Relaxed crystal structures

K2Co3S4 (Ibam), relaxed in r2SCAN:
{"group": "Ibam", "cell": {"a": 5.49, "b": 10.893, "c": 12.937}, "sites": [["K", "8j", 0.2356, 0.1227, 0], ["Co", "4b", 0.5, 0, 0.25], ["Co", "8g", 0, 0.2342, 0.25], ["S", "16k", 0.2253, 0.3693, 0.1509]]}

KCoS2 (C2/c), relaxed in r2SCAN:
{"group": "C2/c", "cell": {"a": 6.983, "b": 11.222, "c": 5.293, "beta": 112.7}, "sites": [["K", "4e", 0, 0.359, 0.25], ["Co", "4e", 0, 0.9975, 0.25], ["S", "8f", 0.192, 0.1086, 0.1018]]}

K2Mn3S4 (Ibam), relaxed in r2SCAN:
{"group": "Ibam", "cell": {"a": 5.717, "b": 11.069, "c": 13.317}, "sites": [["K", "8j", 0.2376, 0.1223, 0], ["Mn", "4b", 0.5, 0, 0.25], ["Mn", "8g", 0, 0.2365, 0.25], ["S", "16k", 0.2261, 0.3673, 0.1455]]}

K2Mn3S4 (Ibam), relaxed in r2SCAN:
{"group": "Ibam", "cell": {"a": 6.005, "b": 11.006, "c": 13.497}, "sites": [["K", "8j", 0.2473, 0.1211, 0], ["Mn", "4b", 0.5, 0, 0.25], ["Mn", "8g", 0, 0.2183, 0.25], ["S", "16k", 0.2169, 0.3653, 0.1447]]}

K2Mn4S5 (C2/m), relaxed in r2SCAN:
{"group": "C2/m", "cell": {"a": 14.377, "b": 4.017, "c": 10.513, "beta": 112.78}, "sites": [["K", "4i", 0.4298, 0, 0.178], ["Mn", "4i", 0.1583, 0, 0.1692], ["Mn", "4i", 0.7292, 0, 0.3912], ["S", "2a", 0, 0, 0], ["S", "4i", 0.1328, 0, 0.3893], ["S", "4i", 0.7553, 0, 0.1856]]}

K2Mn4S5 (C2/m), relaxed in r2SCAN:
{"group": "C2/m", "cell": {"a": 13.892, "b": 4.034, "c": 9.894, "beta": 100.82}, "sites": [["K", "4i", 0.4612, 0, 0.2494], ["Mn", "4i", 0.1691, 0, 0.0689], ["Mn", "4i", 0.7241, 0, 0.383], ["S", "2a", 0, 0, 0], ["S", "4i", 0.1348, 0, 0.424], ["S", "4i", 0.763, 0, 0.1557]]}

K2Mn3S4 (Cm), relaxed in r2SCAN:
{"group": "Cm", "cell": {"a": 14.135, "b": 3.909, "c": 7.764, "beta": 105.85}, "sites": [["K", "2a", 0.755, 0, 0.14], ["K", "2a", 0.7535, 0, 0.6223], ["Mn", "2a", 0.0154, 0, 0.0097], ["Mn", "2a", 0.4978, 0, 0.2853], ["Mn", "2a", 0.5016, 0, 0.7182], ["S", "2a", 0.4106, 0, 0.9562], ["S", "2a", 0.3826, 0, 0.4464], ["S", "2a", 0.108, 0, 0.8038], ["S", "2a", 0.1024, 0, 0.3093]]}

K2Mn5S6 (F222), relaxed in r2SCAN:
{"group": "F222", "cell": {"a": 5.646, "b": 16.799, "c": 13.548}, "sites": [["K", "8i", 0.25, 0.9065, 0.25], ["Mn", "4b", 0, 0, 0.5], ["Mn", "8f", 0, 0.1591, 0], ["Mn", "8f", 0, 0.333, 0], ["S", "16k", 0.2663, 0.0866, 0.1017], ["S", "8h", 0.25, 0.25, 0.9038]]}

KCrAs (P4/nmm), relaxed in r2SCAN:
{"group": "P4/nmm", "origin": 1, "cell": {"a": 4.566, "c": 7.193}, "sites": [["Cr", "2a", 0, 0, 0], ["As", "2c", 0, 0.5, 0.1603], ["K", "2c", 0, 0.5, 0.6475]]}
